Relaxed structures from a DFT study of P substituting for Si at the Σ11 (113)[1-10] symmetric tilt grain boundary in fluorite NiSi2

They can include metastable forms and reference structures, such as a clean host or a free molecule. Learned potentials proposed many of the starting structures, and made any amorphous part.

A periodic cell (Ni32PSi63), relaxed in r2SCAN:
96
Lattice="10.7722 0 0 0 10.7722 0 0 0 10.7722" pbc="T T T"
Ni 10.77 5.387 -0.001
Si 1.344 1.347 1.346
Si 4.001 1.348 1.346
P 6.731 1.345 1.344
Si 9.459 1.349 1.345
Si 1.345 4.046 1.346
Si 4.039 4.038 1.341
Si 9.422 4.038 1.348
Si 6.73 4.078 1.345
Si 1.344 6.732 1.345
Si 4.032 6.735 1.345
Si 6.73 6.732 1.345
Si 9.428 6.734 1.346
Si 1.344 9.423 1.346
Si 4.038 9.427 1.348
Si 6.73 9.392 1.345
Si 9.422 9.426 1.342
Ni 0.009 2.7 2.698
Ni 5.376 2.701 2.7
Ni 2.691 5.387 2.692
Ni 8.083 5.398 2.698
Ni 5.378 8.069 2.698
Ni 10.77 8.079 2.692
Ni 2.679 10.767 2.698
Ni 8.085 10.765 2.7
Si 1.344 1.348 4.043
Si 4.038 1.342 4.037
Si 9.422 1.35 4.037
Si 1.348 4.042 4.04
Si 4.039 4.041 4.038
Si 6.734 4.038 4.037
Si 9.426 4.043 4.041
Si 1.344 6.734 4.038
Si 4.035 6.728 4.04
Si 6.731 6.734 4.043
Si 9.426 6.736 4.04
Si 1.34 9.422 4.04
Si 4.035 9.425 4.041
Si 6.728 9.426 4.037
Si 9.423 9.427 4.038
Si 6.73 1.348 4.074
Ni 10.77 0 5.385
Ni 2.691 2.694 5.386
Ni 8.083 2.7 5.396
Ni -0.001 5.388 5.386
Ni 5.384 5.388 5.386
Ni 2.688 8.077 5.386
Ni 8.077 8.079 5.385
Ni 5.378 10.766 5.396
Si 1.344 1.347 6.731
Si 4.033 1.348 6.731
Si 6.73 1.346 6.731
Si 9.428 1.348 6.732
Si 1.345 4.041 6.731
Si 4.035 4.042 6.728
Si 6.731 4.045 6.731
Si 9.426 4.042 6.735
Si 1.344 6.731 6.731
Si 4.037 6.735 6.732
Si 6.73 6.732 6.731
Si 9.423 6.734 6.732
Si 1.344 9.427 6.731
Si 4.034 9.422 6.734
Si 6.731 9.423 6.731
Si 9.426 9.422 6.728
Ni 2.69 -0.001 8.077
Ni 5.377 2.7 8.066
Ni 10.771 2.695 8.077
Ni 2.689 5.388 8.077
Ni 8.077 5.387 8.078
Ni 5.383 8.08 8.077
Ni 10.771 8.077 8.076
Ni 8.084 10.766 8.066
Si 1.344 1.348 9.42
Si 4.038 1.349 9.425
Si 6.731 1.348 9.388
Si 9.422 1.343 9.425
Si 1.34 4.042 9.422
Si 4.035 4.044 9.422
Si 6.725 4.039 9.425
Si 9.423 4.041 9.426
Si 1.344 6.734 9.425
Si 4.034 6.737 9.422
Si 6.73 6.735 9.42
Si 9.425 6.728 9.422
Si 1.347 9.423 9.422
Si 4.037 9.428 9.425
Si 6.734 9.426 9.425
Si 9.426 9.425 9.422
Ni 2.68 2.699 10.765
Ni 8.084 2.702 10.762
Ni 5.377 5.399 10.764
Ni 2.689 8.08 10.771
Ni 8.082 8.068 10.765
Ni 0.009 10.768 10.765
Ni 5.376 10.765 10.763

A periodic cell (Ni42PSi83), relaxed in r2SCAN with the first 21 atoms held:
126
Lattice="5.7128 -6.3158 0 5.7128 6.3158 0 0 0 23.3645" pbc="T T T"
Si 3.197 -3.366 0
Si 7.006 -3.366 0
Si 5.135 -1.866 0
Si 8.944 -1.866 0
Ni 1.745 0.496 0
Ni 5.553 0.496 0
Ni 9.362 0.496 0
Si 5.102 2.95 0
Si 7.039 4.45 0
Si 3.672 -0.09 1.33
Si 7.48 -0.09 1.33
Si 11.289 -0.09 1.33
Ni 3.865 -2.356 1.942
Ni 7.674 -2.356 1.942
Ni 5.769 3.96 1.942
Ni 3.865 -2.356 21.422
Ni 7.674 -2.356 21.422
Ni 5.769 3.96 21.422
Si 3.672 -0.09 22.034
Si 7.48 -0.09 22.034
Si 11.289 -0.09 22.034
Si 1.863 1.624 2.091
Si 5.671 1.624 2.091
Si 9.482 1.624 2.093
Si 5.742 -2.883 3.062
Si 3.837 3.436 3.064
Si 7.645 3.437 3.064
Ni 7.595 1.084 3.349
Ni 5.694 -5.234 3.355
Ni 3.785 1.082 3.351
Si 3.809 -1.187 3.865
Si 7.62 -1.187 3.866
Si 5.714 5.129 3.866
Si 1.891 0.536 4.58
Si 5.697 0.531 4.572
Si 9.506 0.532 4.573
Ni 1.911 -1.718 5.147
Ni 5.719 -1.723 5.138
Ni 9.529 -1.719 5.147
Si 5.703 -4.031 5.36
Si 3.792 2.288 5.355
Si 7.602 2.287 5.354
Si 3.817 -2.292 6.331
Si 7.625 -2.289 6.334
Si 5.718 4.026 6.333
Ni 5.694 1.715 6.537
Ni 9.508 1.713 6.54
Ni 1.897 1.72 6.557
Si 1.907 -0.534 7.12
Si 5.714 -0.539 7.108
Si 9.527 -0.542 7.13
Si 5.704 -5.14 7.824
Si 3.806 1.187 7.838
Si 7.607 1.188 7.817
Ni 3.815 -1.088 8.33
Ni 7.616 -1.078 8.318
Ni 5.726 5.222 8.34
Si 3.778 -3.441 8.623
Si 7.601 -3.432 8.649
Si 5.69 2.876 8.615
Si 1.925 -1.623 9.597
Si 5.745 -1.647 9.582
Si 9.555 -1.613 9.634
Ni 5.654 -3.968 9.735
Ni 7.562 2.359 9.738
Ni 3.777 2.352 9.771
Si 7.75 0.068 10.335
Si 0.102 0.088 10.37
Si 3.941 0.053 10.356
Si 4.373 -4.382 11.684
Si 6.347 -2.965 11.682
Ni 5.872 -0.582 11.683
Ni 2.049 -0.495 11.683
Ni 9.612 -0.339 11.683
Si 6.396 1.723 11.683
Si 2.507 1.869 11.681
P 4.638 3.115 11.682
Si 8.207 3.397 11.683
Si 0.101 0.088 12.999
Si 3.94 0.052 13.012
Si 7.748 0.068 13.033
Ni 5.654 -3.969 13.631
Ni 3.776 2.349 13.594
Ni 7.561 2.357 13.628
Si 9.553 -1.617 13.732
Si 1.924 -1.625 13.769
Si 5.744 -1.649 13.785
Si 3.778 -3.442 14.743
Si 7.6 -3.433 14.717
Si 5.689 2.876 14.751
Ni 3.812 -1.091 15.035
Ni 7.614 -1.081 15.047
Ni 5.724 5.219 15.025
Si 5.704 -5.142 15.541
Si 3.805 1.184 15.527
Si 7.606 1.185 15.548
Si 1.905 -0.534 16.246
Si 9.525 -0.543 16.235
Si 5.712 -0.539 16.257
Ni 1.896 1.718 16.808
Ni 5.692 1.714 16.828
Ni 9.507 1.712 16.825
Si 3.817 -2.294 17.035
Si 7.624 -2.291 17.032
Si 5.717 4.024 17.032
Si 5.701 -4.03 18.004
Si 3.791 2.288 18.01
Si 7.601 2.287 18.01
Ni 1.911 -1.718 18.218
Ni 5.719 -1.723 18.227
Ni 9.528 -1.719 18.219
Si 1.891 0.535 18.785
Si 5.696 0.531 18.793
Si 9.505 0.53 18.791
Si 3.807 -1.186 19.499
Si 7.618 -1.186 19.499
Si 5.713 5.13 19.498
Ni 5.693 -5.233 20.011
Ni 3.785 1.083 20.015
Ni 7.594 1.084 20.016
Si 5.742 -2.883 20.302
Si 3.837 3.435 20.3
Si 7.645 3.436 20.3
Si 1.862 1.625 21.273
Si 5.67 1.625 21.273
Si 9.481 1.625 21.271

A periodic cell (Ni42PSi83), relaxed in r2SCAN with the first 21 atoms held:
126
Lattice="5.7128 -6.3158 0 5.7128 6.3158 0 0 0 23.3645" pbc="T T T"
Si 3.197 -3.366 0
Si 7.006 -3.366 0
Si 5.135 -1.866 0
Si 8.944 -1.866 0
Ni 1.745 0.496 0
Ni 5.553 0.496 0
Ni 9.362 0.496 0
Si 5.102 2.95 0
Si 7.039 4.45 0
Si 3.672 -0.09 1.33
Si 7.48 -0.09 1.33
Si 11.289 -0.09 1.33
Ni 3.865 -2.356 1.942
Ni 7.674 -2.356 1.942
Ni 5.769 3.96 1.942
Ni 3.865 -2.356 21.422
Ni 7.674 -2.356 21.422
Ni 5.769 3.96 21.422
Si 3.672 -0.09 22.034
Si 7.48 -0.09 22.034
Si 11.289 -0.09 22.034
Si 1.862 1.624 2.09
Si 5.67 1.624 2.091
Si 9.478 1.624 2.092
Si 5.742 -2.88 3.062
Si 3.837 3.436 3.062
Si 7.646 3.436 3.063
Ni 5.69 -5.233 3.351
Ni 3.786 1.083 3.35
Ni 7.592 1.084 3.354
Si 3.811 -1.187 3.865
Si 7.62 -1.186 3.863
Si 5.715 5.129 3.864
Si 1.889 0.534 4.572
Si 5.694 0.535 4.577
Si 9.505 0.534 4.572
Ni 1.912 -1.719 5.143
Ni 5.723 -1.718 5.144
Ni 9.53 -1.72 5.143
Si 5.697 -4.028 5.353
Si 3.792 2.287 5.353
Si 7.598 2.288 5.358
Si 3.819 -2.288 6.33
Si 7.627 -2.287 6.33
Si 5.721 4.028 6.334
Ni 1.889 1.718 6.541
Ni 9.507 1.719 6.54
Ni 5.689 1.72 6.55
Si 1.913 -0.537 7.114
Si 5.724 -0.534 7.114
Si 9.532 -0.532 7.108
Si 5.702 -5.13 7.823
Si 3.794 1.187 7.833
Si 7.609 1.192 7.823
Ni 3.827 -1.084 8.323
Ni 7.638 -1.08 8.332
Ni 5.726 5.231 8.332
Si 3.782 -3.435 8.627
Si 7.586 -3.432 8.614
Si 5.671 2.878 8.634
Si 1.946 -1.607 9.6
Si 5.758 -1.627 9.598
Si 9.559 -1.614 9.588
Ni 5.667 -3.954 9.745
Ni 7.557 2.37 9.741
Ni 3.738 2.349 9.768
Si 0.135 0.091 10.351
Si 3.977 0.056 10.355
Si 7.76 0.1 10.35
Si 4.416 -4.45 11.683
Si 6.388 -2.972 11.682
Ni 2.08 -0.493 11.684
Ni 5.894 -0.492 11.683
Ni 9.68 -0.495 11.684
P 2.56 1.94 11.683
Si 6.302 1.873 11.683
Si 4.449 3.411 11.682
Si 8.251 3.365 11.682
Si 0.135 0.09 13.018
Si 3.976 0.054 13.014
Si 7.759 0.099 13.017
Ni 5.669 -3.956 13.621
Ni 3.74 2.346 13.598
Ni 7.558 2.368 13.625
Si 1.946 -1.609 13.768
Si 5.757 -1.63 13.769
Si 9.558 -1.617 13.778
Si 3.784 -3.437 14.74
Si 5.673 2.877 14.733
Si 7.589 -3.433 14.752
Ni 3.827 -1.088 15.043
Ni 7.638 -1.082 15.033
Ni 5.725 5.227 15.034
Si 5.702 -5.133 15.543
Si 3.795 1.183 15.533
Si 7.61 1.189 15.543
Si 1.913 -0.538 16.251
Si 5.724 -0.535 16.251
Si 9.532 -0.533 16.257
Ni 1.888 1.716 16.823
Ni 5.689 1.718 16.814
Ni 9.506 1.716 16.825
Si 3.819 -2.291 17.036
Si 7.627 -2.289 17.036
Si 5.721 4.026 17.033
Si 5.697 -4.028 18.011
Si 3.791 2.287 18.011
Si 7.598 2.288 18.006
Ni 1.913 -1.719 18.222
Ni 5.725 -1.719 18.222
Ni 9.531 -1.721 18.223
Si 1.89 0.532 18.793
Si 5.696 0.534 18.788
Si 9.506 0.531 18.793
Si 3.811 -1.186 19.5
Si 7.62 -1.185 19.501
Si 5.715 5.13 19.5
Ni 5.691 -5.232 20.015
Ni 3.787 1.083 20.015
Ni 7.593 1.085 20.011
Si 5.742 -2.881 20.301
Si 3.837 3.434 20.302
Si 7.645 3.435 20.301
Si 1.863 1.625 21.273
Si 5.671 1.625 21.273
Si 9.479 1.625 21.272

A periodic cell (Ni42PSi83), relaxed in r2SCAN with the first 21 atoms held:
126
Lattice="5.7128 -6.3158 0 5.7128 6.3158 0 0 0 23.3645" pbc="T T T"
Si 3.197 -3.366 0
Si 7.006 -3.366 0
Si 5.135 -1.866 0
Si 8.944 -1.866 0
Ni 1.745 0.496 0
Ni 5.553 0.496 0
Ni 9.362 0.496 0
Si 5.102 2.95 0
Si 7.039 4.45 0
Si 3.672 -0.09 1.33
Si 7.48 -0.09 1.33
Si 11.289 -0.09 1.33
Ni 3.865 -2.356 1.942
Ni 7.674 -2.356 1.942
Ni 5.769 3.96 1.942
Ni 3.865 -2.356 21.422
Ni 7.674 -2.356 21.422
Ni 5.769 3.96 21.422
Si 3.672 -0.09 22.034
Si 7.48 -0.09 22.034
Si 11.289 -0.09 22.034
Si 1.862 1.621 2.091
Si 5.668 1.622 2.091
Si 9.48 1.622 2.09
Si 5.741 -2.884 3.064
Si 3.836 3.431 3.064
Si 7.645 3.437 3.063
Ni 7.593 1.082 3.348
Ni 5.691 -5.237 3.357
Ni 3.783 1.078 3.358
Si 3.811 -1.191 3.866
Si 7.619 -1.189 3.86
Si 5.714 5.125 3.866
Si 1.887 0.538 4.583
Si 5.699 0.524 4.572
Si 9.501 0.524 4.569
Ni 1.912 -1.713 5.148
Ni 5.721 -1.731 5.152
Ni 9.529 -1.731 5.15
Si 7.599 2.289 5.348
Si 5.691 -4.039 5.357
Si 3.794 2.278 5.359
Si 3.809 -2.296 6.334
Si 7.624 -2.288 6.324
Si 5.726 4.021 6.335
Ni 5.707 1.708 6.538
Ni 9.489 1.705 6.535
Ni 1.885 1.721 6.562
Si 1.912 -0.534 7.12
Si 5.725 -0.545 7.117
Si 9.521 -0.548 7.116
Si 5.669 -5.147 7.806
Si 3.824 1.169 7.808
Si 7.603 1.171 7.825
Ni 3.82 -1.084 8.334
Ni 5.731 5.234 8.335
Ni 7.63 -1.108 8.35
Si 3.769 -3.439 8.618
P 7.567 -3.437 8.587
Si 5.663 2.878 8.625
Si 1.938 -1.622 9.595
Si 5.72 -1.575 9.619
Si 9.584 -1.577 9.622
Ni 5.666 -3.936 9.715
Ni 3.699 2.384 9.713
Ni 7.547 2.356 9.734
Si 0.129 0.102 10.353
Si 3.922 0.117 10.352
Si 7.743 0.094 10.362
Si 4.402 -4.428 11.668
Si 6.322 -2.92 11.67
Ni 2.052 -0.48 11.68
Ni 5.854 -0.458 11.695
Ni 9.674 -0.464 11.698
Si 2.475 1.88 11.716
Si 6.291 1.893 11.689
Si 4.41 3.371 11.669
Si 8.239 3.372 11.676
Si 0.132 0.104 13.017
Si 3.933 0.105 13.017
Si 7.745 0.112 13.018
Ni 5.666 -3.943 13.616
Ni 3.746 2.373 13.627
Ni 7.559 2.376 13.626
Si 1.942 -1.61 13.771
Si 5.751 -1.607 13.773
Si 9.56 -1.609 13.773
Si 3.783 -3.422 14.737
Si 7.587 -3.419 14.749
Si 5.681 2.894 14.743
Ni 3.826 -1.071 15.031
Ni 7.635 -1.07 15.031
Ni 5.731 5.245 15.033
Si 5.711 -5.117 15.541
Si 3.804 1.197 15.547
Si 7.612 1.199 15.544
Si 1.916 -0.524 16.254
Si 5.724 -0.523 16.253
Si 9.533 -0.523 16.252
Ni 1.892 1.727 16.825
Ni 5.701 1.728 16.823
Ni 9.512 1.728 16.819
Si 3.82 -2.279 17.032
Si 7.629 -2.278 17.035
Si 5.724 4.038 17.034
Si 5.7 -4.02 18.013
Si 3.797 2.296 18.013
Si 7.606 2.296 18.01
Ni 1.916 -1.711 18.222
Ni 5.724 -1.71 18.22
Ni 9.533 -1.71 18.22
Si 1.892 0.54 18.794
Si 5.7 0.541 18.793
Si 9.509 0.542 18.791
Si 3.813 -1.18 19.502
Si 7.621 -1.181 19.501
Si 5.717 5.135 19.501
Ni 5.693 -5.228 20.015
Ni 3.789 1.088 20.016
Ni 7.598 1.088 20.014
Si 5.742 -2.876 20.301
Si 3.838 3.44 20.301
Si 7.647 3.44 20.302
Si 1.864 1.625 21.275
Si 5.673 1.626 21.274
Si 9.482 1.626 21.274

A periodic cell (Ni42PSi83), relaxed in r2SCAN with the first 21 atoms held:
126
Lattice="5.7128 -6.3158 0 5.7128 6.3158 0 0 0 23.3645" pbc="T T T"
Si 3.197 -3.366 0
Si 7.006 -3.366 0
Si 5.135 -1.866 0
Si 8.944 -1.866 0
Ni 1.745 0.496 0
Ni 5.553 0.496 0
Ni 9.362 0.496 0
Si 5.102 2.95 0
Si 7.039 4.45 0
Si 3.672 -0.09 1.33
Si 7.48 -0.09 1.33
Si 11.289 -0.09 1.33
Ni 3.865 -2.356 1.942
Ni 7.674 -2.356 1.942
Ni 5.769 3.96 1.942
Ni 3.865 -2.356 21.422
Ni 7.674 -2.356 21.422
Ni 5.769 3.96 21.422
Si 3.672 -0.09 22.034
Si 7.48 -0.09 22.034
Si 11.289 -0.09 22.034
Si 1.861 1.624 2.088
Si 5.668 1.623 2.087
Si 9.476 1.624 2.089
Si 5.741 -2.878 3.058
Si 3.837 3.439 3.064
Si 7.644 3.44 3.064
Ni 5.688 -5.23 3.348
Ni 3.784 1.084 3.349
Ni 7.589 1.084 3.347
Si 3.805 -1.186 3.864
Si 7.618 -1.185 3.863
Si 5.711 5.132 3.863
Si 1.886 0.536 4.568
Si 5.694 0.537 4.572
Si 9.5 0.535 4.565
Ni 1.903 -1.712 5.149
Ni 5.717 -1.718 5.142
Ni 9.53 -1.714 5.151
Si 5.69 -4.027 5.347
Si 3.788 2.291 5.348
Si 7.59 2.292 5.347
Si 3.811 -2.289 6.33
Si 7.622 -2.288 6.328
Si 5.716 4.038 6.346
Ni 1.888 1.72 6.538
Ni 5.688 1.727 6.54
Ni 9.489 1.721 6.528
Si 1.907 -0.533 7.12
Si 5.71 -0.529 7.106
Si 9.518 -0.529 7.119
Si 5.686 -5.118 7.78
Si 3.797 1.177 7.816
Si 7.595 1.187 7.815
Ni 3.827 -1.095 8.336
Ni 7.608 -1.084 8.327
Ni 5.712 5.252 8.356
Si 3.778 -3.454 8.628
Si 7.574 -3.436 8.622
Si 5.669 2.883 8.626
Si 9.513 -1.658 9.574
Si 1.947 -1.636 9.578
Si 5.74 -1.647 9.595
Ni 3.733 2.339 9.739
Ni 7.55 2.357 9.737
Ni 5.652 -3.999 9.753
Si 7.757 0.092 10.346
P 0.153 0.082 10.357
Si 3.941 0.082 10.357
Si 4.341 -4.41 11.735
Si 6.324 -2.953 11.685
Ni 2.044 -0.477 11.685
Ni 5.878 -0.508 11.679
Ni 9.722 -0.472 11.658
Si 2.502 1.883 11.704
Si 6.301 1.855 11.683
Si 4.445 3.364 11.674
Si 8.202 3.4 11.678
Si 3.946 0.093 13.008
Si 7.767 0.087 12.997
Si 0.131 0.102 13.055
Ni 5.656 -3.953 13.639
Ni 3.764 2.364 13.626
Ni 7.571 2.351 13.62
Si 1.933 -1.622 13.775
Si 5.754 -1.623 13.776
Si 9.578 -1.618 13.76
Si 7.596 -3.435 14.745
Si 5.694 2.879 14.747
Si 3.78 -3.434 14.751
Ni 3.823 -1.081 15.022
Ni 7.647 -1.08 15.018
Ni 5.734 5.228 15.05
Si 3.807 1.187 15.546
Si 7.618 1.185 15.546
Si 5.712 -5.13 15.556
Si 5.729 -0.534 16.243
Si 1.921 -0.532 16.258
Si 9.534 -0.535 16.258
Ni 1.897 1.719 16.826
Ni 5.705 1.715 16.825
Ni 9.512 1.719 16.827
Si 3.821 -2.285 17.033
Si 7.634 -2.285 17.029
Si 5.726 4.022 17.043
Si 5.704 -4.027 18.015
Si 3.8 2.289 18.013
Si 7.607 2.289 18.014
Ni 1.919 -1.717 18.224
Ni 5.728 -1.716 18.214
Ni 9.533 -1.718 18.226
Si 1.893 0.535 18.796
Si 5.702 0.533 18.795
Si 9.511 0.534 18.796
Si 3.817 -1.184 19.501
Si 7.621 -1.184 19.501
Si 5.718 5.132 19.502
Ni 5.695 -5.23 20.018
Ni 3.791 1.084 20.015
Ni 7.599 1.085 20.016
Si 5.743 -2.877 20.3
Si 3.838 3.435 20.304
Si 7.647 3.436 20.304
Si 1.867 1.625 21.275
Si 5.674 1.625 21.274
Si 9.482 1.625 21.275

A periodic cell (Ni42PSi83), relaxed in r2SCAN with the first 21 atoms held:
126
Lattice="5.7128 -6.3158 0 5.7128 6.3158 0 0 0 23.3645" pbc="T T T"
Si 3.197 -3.366 0
Si 7.006 -3.366 0
Si 5.135 -1.866 0
Si 8.944 -1.866 0
Ni 1.745 0.496 0
Ni 5.553 0.496 0
Ni 9.362 0.496 0
Si 5.102 2.95 0
Si 7.039 4.45 0
Si 3.672 -0.09 1.33
Si 7.48 -0.09 1.33
Si 11.289 -0.09 1.33
Ni 3.865 -2.356 1.942
Ni 7.674 -2.356 1.942
Ni 5.769 3.96 1.942
Ni 3.865 -2.356 21.422
Ni 7.674 -2.356 21.422
Ni 5.769 3.96 21.422
Si 3.672 -0.09 22.034
Si 7.48 -0.09 22.034
Si 11.289 -0.09 22.034
Si 1.86 1.624 2.09
Si 5.669 1.623 2.09
Si 9.478 1.623 2.085
Si 5.741 -2.878 3.063
Si 3.837 3.435 3.06
Si 7.644 3.438 3.065
Ni 5.685 -5.233 3.346
Ni 3.783 1.081 3.349
Ni 7.595 1.083 3.345
Si 3.805 -1.187 3.867
Si 7.616 -1.186 3.861
Si 5.711 5.129 3.862
Si 1.881 0.533 4.567
Si 5.698 0.534 4.567
Si 9.502 0.536 4.57
Ni 5.722 -1.715 5.147
Ni 9.525 -1.725 5.138
Ni 1.9 -1.715 5.153
Si 5.691 -4.025 5.344
Si 3.786 2.282 5.35
Si 7.595 2.29 5.345
Si 3.813 -2.268 6.335
Si 7.624 -2.291 6.339
Si 5.71 4.03 6.348
Ni 1.874 1.706 6.533
Ni 5.697 1.713 6.531
Ni 9.5 1.741 6.532
Si 1.889 -0.536 7.125
Si 5.72 -0.531 7.116
Si 9.519 -0.512 7.077
Si 5.684 -5.127 7.823
Si 3.792 1.211 7.822
Si 7.612 1.197 7.821
Ni 3.813 -1.054 8.34
Ni 7.632 -1.071 8.333
Ni 5.693 5.239 8.365
Si 7.557 -3.459 8.603
Si 3.773 -3.414 8.617
Si 5.702 2.855 8.61
Si 1.932 -1.603 9.603
Si 5.743 -1.607 9.596
P 9.543 -1.592 9.624
Ni 5.642 -3.945 9.742
Ni 3.748 2.409 9.741
Ni 7.57 2.377 9.746
Si 0.18 0.135 10.382
Si 3.948 0.127 10.354
Si 7.731 0.121 10.357
Si 4.389 -4.433 11.696
Si 6.33 -2.933 11.683
Ni 2.081 -0.464 11.691
Ni 5.87 -0.483 11.688
Ni 9.693 -0.478 11.682
Si 2.498 1.901 11.691
Si 6.318 1.877 11.7
Si 4.465 3.362 11.704
Si 8.245 3.396 11.686
Si 0.137 0.105 13.023
Si 3.952 0.109 13.024
Si 7.76 0.099 13.016
Ni 5.658 -3.947 13.631
Ni 3.754 2.364 13.64
Ni 7.573 2.373 13.631
Si 1.951 -1.606 13.777
Si 5.754 -1.611 13.777
Si 9.562 -1.614 13.773
Si 5.689 2.888 14.747
Si 3.785 -3.425 14.755
Si 7.589 -3.424 14.751
Ni 3.831 -1.075 15.04
Ni 7.638 -1.071 15.035
Ni 5.735 5.241 15.031
Si 7.617 1.197 15.55
Si 5.71 -5.121 15.55
Si 3.806 1.193 15.556
Si 1.918 -0.525 16.257
Si 5.728 -0.525 16.258
Si 9.537 -0.527 16.256
Ni 1.892 1.725 16.831
Ni 5.704 1.726 16.829
Ni 9.513 1.723 16.832
Si 3.823 -2.282 17.04
Si 7.63 -2.28 17.037
Si 5.726 4.035 17.036
Si 5.702 -4.021 18.018
Si 3.798 2.294 18.015
Si 7.607 2.294 18.016
Ni 1.917 -1.712 18.224
Ni 5.727 -1.711 18.225
Ni 9.534 -1.713 18.224
Si 1.892 0.539 18.798
Si 5.702 0.539 18.797
Si 9.509 0.538 18.798
Si 3.813 -1.181 19.503
Si 7.623 -1.181 19.503
Si 5.718 5.134 19.503
Ni 5.693 -5.229 20.019
Ni 3.79 1.087 20.017
Ni 7.598 1.087 20.018
Si 5.743 -2.877 20.304
Si 3.839 3.439 20.303
Si 7.646 3.439 20.303
Si 1.865 1.626 21.276
Si 5.673 1.626 21.275
Si 9.482 1.625 21.276
